Relaxed structures: Fm-3m KF(100) on I-42d CuInSe2(103)

9 cells of KF(100) on 2 of CuInSe2(103), with [011] along [3-1-1]; the film is strained by +1.0% and −4.5% in the plane and +0.9% along its normal. The learned potential PET-MAD placed the film on the substrate, for up to three pairs of terminations. DFT then relaxed up to 6 Å on each side of the interface, with the rest of the substrate held and the rest of the film rigid, and the same atoms of each slab alone.

The interface (28 Cu, 63 F, 28 In, 63 K and 56 Se atoms), relaxed in r2SCAN+rVV10:
238
Lattice="2.893 10.4423 0 -11.5721 0 0 0 0 56" pbc="T T F"
Se -7.061 4.413 7.591
Se -1.275 4.413 7.591
Se -7.048 0.731 8.386
Se -1.262 0.731 8.386
Cu -8.579 5.796 8.456
Cu -2.793 5.796 8.456
Cu -8.25 2.751 8.802
Cu -2.464 2.751 8.802
In -5.336 9.316 9.531
In 0.45 9.316 9.531
Se -4.283 6.925 9.707
Se 1.503 6.925 9.707
In -5.892 4.821 9.828
In -0.106 4.821 9.828
Se -10.145 2.701 10.234
Se -4.359 2.701 10.234
Cu -6.027 0.83 10.54
Cu -0.241 0.83 10.54
Se -7.405 9.345 11.099
Se -1.619 9.345 11.099
Cu -8.576 7.281 11.59
Cu -2.79 7.281 11.59
Se -7.207 5.368 12.043
Se -1.421 5.368 12.043
In -8.709 3.25 12.327
In -2.923 3.25 12.327
Se -7.054 1.246 12.713
Se -1.268 1.246 12.713
In -5.786 9.687 13.149
In 0 9.687 13.149
Se -4.34 7.532 13.454
Se 1.446 7.532 13.454
Cu -5.786 5.668 13.953
Cu 0 5.668 13.953
Se -10.3 3.658 14.355
Se -4.514 3.658 14.355
Cu -5.786 1.649 14.758
Cu 0 1.649 14.758
Se -7.233 10.227 15.257
Se -1.447 10.227 15.257
In -8.679 8.072 15.562
In -2.893 8.072 15.562
Se -7.058 6.063 15.964
Se -1.272 6.063 15.964
In -8.679 4.053 16.366
In -2.893 4.053 16.366
Se -7.233 1.898 16.671
Se -1.446 1.898 16.671
Cu -8.679 0.034 17.171
Cu -2.893 0.034 17.171
Se -4.514 8.467 17.573
Se 1.272 8.467 17.573
Cu -5.786 6.458 17.975
Cu 0 6.458 17.975
Se -10.126 4.593 18.474
Se -4.34 4.593 18.474
In -5.786 2.439 18.779
In 0 2.439 18.779
Se -9.951 0.429 19.182
Se -4.165 0.429 19.182
In -8.679 8.862 19.584
In -2.893 8.862 19.584
Se -7.233 6.707 19.889
Se -1.447 6.707 19.889
Cu -8.679 4.843 20.388
Cu -2.893 4.843 20.388
Se -7.407 2.834 20.79
Se -1.621 2.834 20.79
Cu -8.679 0.824 21.192
Cu -2.893 0.824 21.192
Se -4.34 9.402 21.692
Se 1.446 9.402 21.692
In -5.786 7.248 21.997
In 0 7.248 21.997
Se -9.951 5.238 22.399
Se -4.165 5.238 22.399
In -5.786 3.229 22.801
In 0 3.229 22.801
Se -10.126 1.074 23.106
Se -4.34 1.074 23.106
Cu -8.679 9.652 23.605
Cu -2.893 9.652 23.605
Se -7.407 7.643 24.008
Se -1.621 7.643 24.008
Cu -2.909 5.639 24.442
Cu -8.714 5.653 24.456
Se -1.471 3.747 24.914
Se -7.259 3.764 24.919
In -8.711 1.605 25.188
In -2.964 1.616 25.271
Se -4.13 10.085 25.59
Se 1.644 10.095 25.572
In -5.746 8.117 26.003
In -0.022 8.18 26.055
Se -4.51 5.783 26.256
Se 1.251 5.841 26.262
Cu -5.979 3.936 26.997
Cu -0.167 3.96 26.952
Se -10.306 1.993 27.222
Se -4.574 1.968 27.302
Cu -8.603 10.357 27.625
Cu -2.975 10.357 27.745
In -2.527 6.17 27.821
In -8.311 6.274 27.753
Se -7.143 8.5 28.154
Se -1.467 8.468 28.192
In -8.152 2.112 28.68
Se -1.317 4.285 29.023
Se -7.105 4.442 29.084
In -2.716 2.027 29.186
Se 1.43 10.348 29.394
Se -7.298 0.032 29.624
F -3.541 2.38 31.08
K -4.796 4.595 32.197
K -7.285 9.16 32.213
K -5.691 0.993 32.347
K -0.231 6.786 32.262
K -1.16 3.325 32.385
F 1.064 4.45 32.442
K -8.249 5.607 32.41
F -2.499 5.618 32.446
F -6.013 6.836 32.408
K -3.757 8.022 32.422
K -9.21 2.118 32.495
F -6.941 3.29 32.473
F 2.074 7.872 32.48
F -1.483 9.16 32.521
K 0.85 10.107 32.488
F 0.069 1.051 32.6
F -5.046 10.282 32.683
F -5.638 1.002 35.042
F -1.223 3.296 35.029
F -4.689 4.419 34.959
K -6.013 6.798 35.039
F -0.217 6.787 35.037
K 0.131 0.966 35.133
F -9.217 2.172 35.124
K -6.963 3.309 35.081
K 1.05 4.473 35.07
F -8.252 5.608 35.083
K -2.474 5.648 35.057
F -3.757 7.935 35.099
K 2.044 7.93 35.08
F -7.295 9.099 35.076
K -1.508 9.085 35.1
F 0.719 10.314 35.094
K -3.434 2.152 35.199
K -5.037 10.267 35.162
K -5.684 0.983 37.75
F 0.102 0.983 37.75
K -9.22 2.143 37.75
F -3.434 2.143 37.75
F -6.97 3.303 37.75
K -1.184 3.303 37.75
K -4.72 4.463 37.75
F 1.066 4.463 37.75
K -8.256 5.623 37.75
F -2.47 5.623 37.75
F -6.005 6.784 37.75
K -0.219 6.784 37.75
K -3.755 7.944 37.75
F 2.031 7.944 37.75
K -7.291 9.104 37.75
F -1.505 9.104 37.75
F -5.041 10.265 37.75
K 0.745 10.265 37.75
F -5.684 0.983 40.411
K 0.102 0.983 40.411
F -9.22 2.143 40.411
K -3.434 2.143 40.411
K -6.97 3.303 40.411
F -1.184 3.303 40.411
F -4.72 4.463 40.411
K 1.066 4.463 40.411
F -8.256 5.623 40.411
K -2.47 5.623 40.411
K -6.005 6.784 40.411
F -0.219 6.784 40.411
F -3.755 7.944 40.411
K 2.031 7.944 40.411
F -7.291 9.104 40.411
K -1.505 9.104 40.411
K -5.041 10.265 40.411
F 0.745 10.265 40.411
K -5.684 0.983 43.073
F 0.102 0.983 43.073
K -9.22 2.143 43.073
F -3.434 2.143 43.073
F -6.97 3.303 43.073
K -1.184 3.303 43.073
K -4.72 4.463 43.073
F 1.066 4.463 43.073
K -8.256 5.623 43.073
F -2.47 5.623 43.073
F -6.005 6.784 43.073
K -0.219 6.784 43.073
K -3.755 7.944 43.073
F 2.031 7.944 43.073
K -7.291 9.104 43.073
F -1.505 9.104 43.073
F -5.041 10.265 43.073
K 0.745 10.265 43.073
F -5.677 0.99 45.744
K 0.11 0.99 45.736
F -9.213 2.15 45.744
K -3.426 2.15 45.736
K -6.961 3.31 45.736
F -1.177 3.31 45.744
F -4.713 4.471 45.744
K 1.075 4.471 45.736
F -8.249 5.631 45.744
K -2.461 5.631 45.736
K -5.997 6.791 45.736
F -0.213 6.791 45.744
F -3.748 7.951 45.744
K 2.039 7.951 45.736
F -7.284 9.112 45.744
K -1.497 9.112 45.736
K -5.033 10.272 45.736
F 0.752 10.272 45.744
K -5.684 0.982 48.401
F 0.102 0.981 48.378
K -9.22 2.142 48.401
F -3.434 2.141 48.378
F -6.97 3.301 48.378
K -1.184 3.302 48.401
K -4.72 4.463 48.401
F 1.067 4.462 48.378
K -8.256 5.623 48.401
F -2.469 5.622 48.378
F -6.005 6.782 48.378
K -0.22 6.783 48.401
K -3.756 7.943 48.401
F 2.031 7.942 48.378
K -7.292 9.104 48.401
F -1.505 9.102 48.378
F -5.041 10.263 48.378
K 0.745 10.264 48.401

The strained slab of Fm-3m KF(100) alone (63 F and 63 K atoms), relaxed in r2SCAN+rVV10:
126
Lattice="2.893 10.4423 0 -11.5721 0 0 0 0 30.24" pbc="T T F"
K -5.689 0.978 7.131
F 0.097 0.978 7.148
K -9.225 2.138 7.131
F -3.439 2.138 7.148
F -6.975 3.298 7.148
K -1.189 3.299 7.131
K -4.725 4.459 7.131
F 1.061 4.459 7.148
K -8.261 5.619 7.131
F -2.475 5.619 7.148
F -6.011 6.779 7.148
K -0.225 6.779 7.131
K -3.761 7.94 7.131
F 2.025 7.939 7.148
K -7.297 9.1 7.131
F -1.511 9.1 7.148
F -5.047 10.26 7.148
K 0.739 10.26 7.131
F -5.69 0.979 9.792
K 0.097 0.978 9.797
F -9.226 2.139 9.792
K -3.439 2.139 9.797
K -6.975 3.299 9.797
F -1.19 3.299 9.792
F -4.725 4.46 9.792
K 1.061 4.459 9.797
F -8.261 5.62 9.792
K -2.475 5.619 9.797
K -6.011 6.779 9.797
F -0.225 6.78 9.792
F -3.761 7.94 9.792
K 2.025 7.94 9.797
F -7.297 9.101 9.792
K -1.511 9.1 9.797
K -5.046 10.26 9.797
F 0.739 10.261 9.792
K -5.689 0.978 12.458
F 0.097 0.978 12.458
K -9.225 2.138 12.458
F -3.439 2.138 12.458
F -6.975 3.299 12.458
K -1.189 3.299 12.458
K -4.725 4.459 12.458
F 1.061 4.459 12.458
K -8.261 5.619 12.458
F -2.475 5.619 12.458
F -6.011 6.779 12.458
K -0.225 6.779 12.458
K -3.76 7.94 12.458
F 2.025 7.94 12.458
K -7.296 9.1 12.458
F -1.51 9.1 12.458
F -5.046 10.26 12.458
K 0.74 10.26 12.458
F -5.689 0.978 15.12
K 0.097 0.978 15.12
F -9.225 2.138 15.12
K -3.439 2.138 15.12
K -6.975 3.299 15.12
F -1.189 3.299 15.12
F -4.725 4.459 15.12
K 1.061 4.459 15.12
F -8.261 5.619 15.12
K -2.475 5.619 15.12
K -6.011 6.779 15.12
F -0.225 6.779 15.12
F -3.76 7.94 15.12
K 2.025 7.94 15.12
F -7.296 9.1 15.12
K -1.51 9.1 15.12
K -5.046 10.26 15.12
F 0.74 10.26 15.12
K -5.689 0.978 17.781
F 0.097 0.978 17.781
K -9.225 2.138 17.781
F -3.439 2.138 17.781
F -6.975 3.299 17.781
K -1.189 3.299 17.781
K -4.725 4.459 17.781
F 1.061 4.459 17.781
K -8.261 5.619 17.781
F -2.475 5.619 17.781
F -6.011 6.779 17.781
K -0.225 6.779 17.781
K -3.76 7.94 17.781
F 2.025 7.94 17.781
K -7.296 9.1 17.781
F -1.51 9.1 17.781
F -5.046 10.26 17.781
K 0.74 10.26 17.781
K 0.105 0.985 20.444
K -3.431 2.146 20.444
K -6.967 3.306 20.444
K 1.069 4.466 20.444
K -2.466 5.626 20.444
K -6.002 6.787 20.444
K 2.034 7.947 20.444
K -1.502 9.107 20.444
K -5.038 10.267 20.444
F -5.682 0.985 20.453
F -9.218 2.146 20.453
F -1.182 3.306 20.453
F -4.718 4.466 20.453
F -8.254 5.626 20.453
F -0.218 6.787 20.453
F -3.754 7.947 20.453
F -7.29 9.107 20.453
F 0.747 10.267 20.453
K -5.689 0.977 23.109
F 0.097 0.976 23.086
K -9.225 2.138 23.109
F -3.439 2.136 23.086
F -6.975 3.297 23.086
K -1.189 3.298 23.109
K -4.725 4.458 23.109
F 1.061 4.457 23.086
K -8.261 5.618 23.109
F -2.475 5.617 23.086
F -6.01 6.778 23.086
K -0.225 6.779 23.109
K -3.761 7.939 23.109
F 2.026 7.938 23.086
K -7.297 9.099 23.109
F -1.51 9.098 23.086
F -5.046 10.258 23.086
K 0.739 10.259 23.109

The interface (28 Cu, 63 F, 28 In, 63 K and 56 Se atoms), relaxed in r2SCAN+rVV10:
238
Lattice="2.893 10.4423 0 -11.5721 0 0 0 0 56" pbc="T T F"
Se -4.136 6.345 7.594
Se 1.65 6.345 7.594
Se -9.964 2.144 8.417
Se -4.178 2.144 8.417
In -5.3 4.49 8.652
In 0.486 4.49 8.652
Se -7.276 8.426 9.32
Se -1.49 8.426 9.32
In -11.188 0.287 9.646
In -5.402 0.287 9.646
Cu -8.875 6.506 9.692
Cu -3.089 6.506 9.692
Se -7.391 4.542 10.21
Se -1.605 4.542 10.21
Cu -8.807 2.543 10.492
Cu -3.021 2.543 10.492
Se -7.388 0.664 11.201
Se -1.602 0.664 11.201
In -5.801 8.8 11.41
In -0.015 8.8 11.41
Se -4.149 6.852 11.857
Se 1.637 6.852 11.857
In -5.823 4.88 12.263
In -0.037 4.88 12.263
Se -10.126 2.746 12.537
Se -4.34 2.746 12.537
Cu -5.789 0.86 13.013
Cu -0.003 0.86 13.013
Se -7.407 9.291 13.456
Se -1.621 9.291 13.456
Cu -8.679 7.282 13.858
Cu -2.893 7.282 13.858
Se -7.233 5.418 14.358
Se -1.446 5.418 14.358
In -8.679 3.263 14.663
In -2.893 3.263 14.663
Se -7.058 1.254 15.065
Se -1.272 1.254 15.065
In -5.786 9.687 15.467
In 0 9.687 15.467
Se -4.34 7.532 15.772
Se 1.446 7.532 15.772
Cu -5.786 5.668 16.271
Cu 0 5.668 16.271
Se -10.3 3.658 16.674
Se -4.514 3.658 16.674
Cu -5.786 1.649 17.076
Cu 0 1.649 17.076
Se -7.233 10.227 17.575
Se -1.447 10.227 17.575
In -8.679 8.072 17.88
In -2.893 8.072 17.88
Se -7.058 6.063 18.282
Se -1.272 6.063 18.282
In -8.679 4.053 18.684
In -2.893 4.053 18.684
Se -7.233 1.898 18.989
Se -1.446 1.898 18.989
Cu -8.679 0.034 19.489
Cu -2.893 0.034 19.489
Se -4.514 8.467 19.891
Se 1.272 8.467 19.891
Cu -5.786 6.458 20.293
Cu 0 6.458 20.293
Se -10.126 4.593 20.793
Se -4.34 4.593 20.793
In -5.786 2.439 21.097
In 0 2.439 21.097
Se -9.951 0.429 21.5
Se -4.165 0.429 21.5
In -8.679 8.862 21.902
In -2.893 8.862 21.902
Se -7.233 6.707 22.207
Se -1.447 6.707 22.207
Cu -8.679 4.843 22.706
Cu -2.893 4.843 22.706
Se -7.407 2.834 23.108
Se -1.621 2.834 23.108
Cu -8.679 0.824 23.511
Cu -2.893 0.824 23.511
Se -4.34 9.402 24.01
Se 1.446 9.402 24.01
In -5.786 7.248 24.315
In 0 7.248 24.315
Se -9.944 5.255 24.747
Se -4.128 5.269 24.753
In -0.019 3.235 25.144
In -5.78 3.267 25.093
Se -10.094 1.1 25.415
Se -4.377 1.086 25.357
Cu -2.841 9.619 25.918
Cu -8.655 9.715 25.963
Se -1.613 7.566 26.366
Se -7.414 7.651 26.364
Cu -3.106 5.618 26.947
Cu -8.903 5.715 26.907
Se -1.472 3.738 27.243
Se -7.228 3.887 27.151
In -8.609 1.679 27.516
In -3.108 1.67 27.562
Se 1.374 9.989 27.809
In 0.483 7.529 27.892
In -5.335 7.862 27.926
Se -4.038 10.118 27.962
Cu -5.325 4.069 28.522
Cu 0.459 3.637 28.616
Cu 0.171 0.616 28.814
Se -9.946 5.67 29.063
Se -4.134 5.99 29.068
Se -9.873 1.952 29.719
Se -4.392 2.235 29.651
Cu -5.842 0.444 29.85
F -3.166 10.309 31.694
K -2.876 4.469 32.314
K -6.368 5.675 32.339
K -1.861 7.91 32.306
K -7.419 2.283 32.352
K 1.668 6.829 32.373
F -7.647 8.003 32.4
F 0.35 9.139 32.443
K -5.432 9.161 32.402
K 2.628 10.322 32.369
K -3.752 1.005 32.542
F -1.545 2.178 32.52
K 0.664 3.394 32.513
F -8.634 4.535 32.489
F -0.619 5.671 32.461
F -4.14 6.877 32.508
F -9.568 0.998 32.635
F -5.132 3.308 32.563
F -7.324 2.152 35.043
F -1.904 8.05 35.004
K -9.611 1.039 35.149
F -3.828 1.005 35.113
K -1.558 2.191 35.113
K -5.099 3.376 35.115
F 0.686 3.374 35.128
K -8.618 4.51 35.093
F -2.836 4.503 35.06
F -6.383 5.684 35.064
K -0.607 5.692 35.078
K -4.122 6.809 35.086
F 1.663 6.826 35.066
K -7.655 7.996 35.05
K 0.389 9.125 35.081
F -5.386 9.157 35.053
K -3.176 10.319 35.144
F 2.612 10.305 35.07
F -9.592 1.028 37.748
K -3.806 1.028 37.748
K -7.342 2.189 37.748
F -1.556 2.189 37.748
F -5.091 3.349 37.748
K 0.695 3.349 37.748
F -8.627 4.509 37.748
K -2.841 4.509 37.748
K -6.377 5.669 37.748
F -0.591 5.669 37.748
F -4.127 6.83 37.748
K 1.659 6.83 37.748
F -7.663 7.99 37.748
K -1.877 7.99 37.748
K -5.413 9.15 37.748
F 0.373 9.15 37.748
F -3.163 10.31 37.748
K 2.623 10.31 37.748
K -9.592 1.028 40.409
F -3.806 1.028 40.409
F -7.342 2.189 40.409
K -1.556 2.189 40.409
K -5.091 3.349 40.409
F 0.695 3.349 40.409
K -8.627 4.509 40.409
F -2.841 4.509 40.409
F -6.377 5.669 40.409
K -0.591 5.669 40.409
K -4.127 6.83 40.409
F 1.659 6.83 40.409
K -7.663 7.99 40.409
F -1.877 7.99 40.409
F -5.413 9.15 40.409
K 0.373 9.15 40.409
K -3.163 10.31 40.409
F 2.623 10.31 40.409
F -9.592 1.028 43.071
K -3.806 1.028 43.071
K -7.342 2.189 43.071
F -1.556 2.189 43.071
F -5.091 3.349 43.071
K 0.695 3.349 43.071
F -8.627 4.509 43.071
K -2.841 4.509 43.071
K -6.377 5.669 43.071
F -0.591 5.669 43.071
F -4.127 6.83 43.071
K 1.659 6.83 43.071
F -7.663 7.99 43.071
K -1.877 7.99 43.071
K -5.413 9.15 43.071
F 0.373 9.15 43.071
F -3.163 10.31 43.071
K 2.623 10.31 43.071
K -9.583 1.036 45.734
F -3.799 1.036 45.742
F -7.335 2.196 45.742
K -1.547 2.196 45.734
K -5.083 3.356 45.734
F 0.702 3.356 45.742
K -8.619 4.516 45.734
F -2.834 4.516 45.742
F -6.37 5.677 45.742
K -0.583 5.677 45.734
K -4.119 6.837 45.734
F 1.666 6.837 45.742
K -7.655 7.997 45.734
F -1.87 7.997 45.742
F -5.406 9.157 45.742
K 0.381 9.158 45.734
K -3.155 10.318 45.734
F 2.63 10.318 45.742
F -9.592 1.026 48.376
K -3.806 1.028 48.399
K -7.342 2.188 48.399
F -1.555 2.187 48.376
F -5.091 3.347 48.376
K 0.694 3.348 48.399
F -8.627 4.507 48.376
K -2.842 4.508 48.399
K -6.378 5.669 48.399
F -0.591 5.668 48.376
F -4.127 6.828 48.376
K 1.659 6.829 48.399
F -7.663 7.988 48.376
K -1.877 7.989 48.399
K -5.413 9.149 48.399
F 0.373 9.148 48.376
F -3.163 10.309 48.376
K 2.623 10.31 48.399
